Relaxed point defects in AcIr4B4 (P42/n)

Each is one defect in a periodic cell, named by the atoms that it adds and removes. Nearby atoms may have rearranged, and its site needn't be the most stable one. Unless it was free, the lattice is the bulk crystal's, which may come from another functional.

One interstitial H atom (Ac4B16HIr16), relaxed in PBEsol with the lattice free:
37
Lattice="-0.0025 0.0047 7.9291 7.7487 0.0007 3.9621 -7.7491 7.7736 -7.922" pbc="T T T"
Ir -6.637 7.056 -5.395
B -4.506 7.356 -5.399
B -4.103 4.601 -3.41
Ir -4.582 6.681 -3.393
B 0.264 7.07 -3.409
Ir -2.753 3.2 -2.61
B 0.717 4.173 -1.423
Ir -6.635 7.063 -1.42
B -4.559 7.557 -1.422
Ac -1.907 5.863 -1.018
Ir -0.694 2.817 -0.62
Ir -4.572 6.674 0.54
B -4.097 4.594 0.552
Ir 0.746 4.985 0.565
B 0.282 7.076 0.556
Ac 1.931 1.931 0.919
Ir -2.755 3.186 1.381
B -0.671 3.633 1.375
B 0.746 4.109 2.541
Ir 2.811 4.608 2.534
H 3.163 1.681 2.991
Ac -1.894 5.813 2.959
B -0.189 0.722 3.348
Ir 4.593 1.077 3.35
Ir -0.679 2.784 3.357
B 4.262 3.27 3.351
Ir 0.75 4.994 4.508
Ac 1.93 1.981 5.018
B 4.591 0.263 5.345
Ir 6.674 0.717 5.321
B -0.683 3.673 5.326
Ir 2.808 4.639 6.497
B -0.26 0.711 7.306
Ir 4.601 1.122 7.322
B 4.119 3.194 7.314
B 4.643 0.19 9.267
Ir 6.677 0.714 9.285
